Relaxed surfaces of NpN (Fm-3m)

Miller indices refer to the conventional cell with roughly a = 4.9 Å. A slab's termination, or an adsorbate's site, needn't be the most stable one. Unless it was free, the lattice is the bulk crystal's, which may come from another functional.

A (100) slab (3 N and 3 Np atoms, net moment 10.6 μB), relaxed in RPBE:
6
Lattice="3.4832 0 0 0 3.4832 0 0 0 20.226" pbc="T T F"
N 0 0 7.693
Np 1.742 1.742 7.72
Np 0 0 10.113
N 1.742 1.742 10.113
N 0 0 12.533
Np 1.742 1.742 12.506

A (100) slab with H added as an adsorbate (1 H, 6 N and 6 Np atoms, net moment 22.1 μB), relaxed in RPBE with the first 8 atoms held:
13
Lattice="3.4832 3.4832 0 -3.4832 3.4832 0 0 0 20.226" pbc="T T F"
N 0 0 6.443
N 0 3.483 6.443
Np -1.742 1.742 6.47
Np 1.742 1.742 6.47
Np 0 0 8.863
N -1.742 1.742 8.863
N 1.742 1.742 8.863
Np 0 3.483 8.863
N 0 0 11.154
N 0 3.483 11.154
Np -1.742 1.742 11.42
Np 1.742 1.742 11.424
H -1.742 1.742 13.513

A (100) slab with CO added as an adsorbate (1 C, 6 N, 6 Np and 1 O atoms, net moment 22.3 μB), relaxed in RPBE with the first 8 atoms held:
14
Lattice="3.4832 3.4832 0 -3.4832 3.4832 0 0 0 20.226" pbc="T T F"
N 0 0 6.443
N 0 3.483 6.443
Np -1.742 1.742 6.47
Np 1.742 1.742 6.47
Np 0 0 8.863
N -1.742 1.742 8.863
N 1.742 1.742 8.863
Np 0 3.483 8.863
N -3.405 3.494 11.149
N -0.078 3.494 11.149
Np 1.741 1.785 11.377
Np 1.741 5.19 11.396
C 1.742 3.206 13.392
O 1.742 4.174 14.075

A (100) slab with CO added as an adsorbate (1 C, 6 N, 6 Np and 1 O atoms, net moment 14.2 μB), relaxed in RPBE with the first 8 atoms held:
14
Lattice="3.4832 3.4832 0 -3.4832 3.4832 0 0 0 20.226" pbc="T T F"
N 0 0 6.443
N 0 3.483 6.443
Np -1.742 1.742 6.47
Np 1.742 1.742 6.47
Np 0 0 8.863
N -1.742 1.742 8.863
N 1.742 1.742 8.863
Np 0 3.483 8.863
N -0.001 0.001 11.186
N 0.003 3.481 11.186
Np -1.744 1.744 11.316
Np -1.741 5.224 11.355
C -1.717 5.2 13.871
O -1.708 5.191 15.032
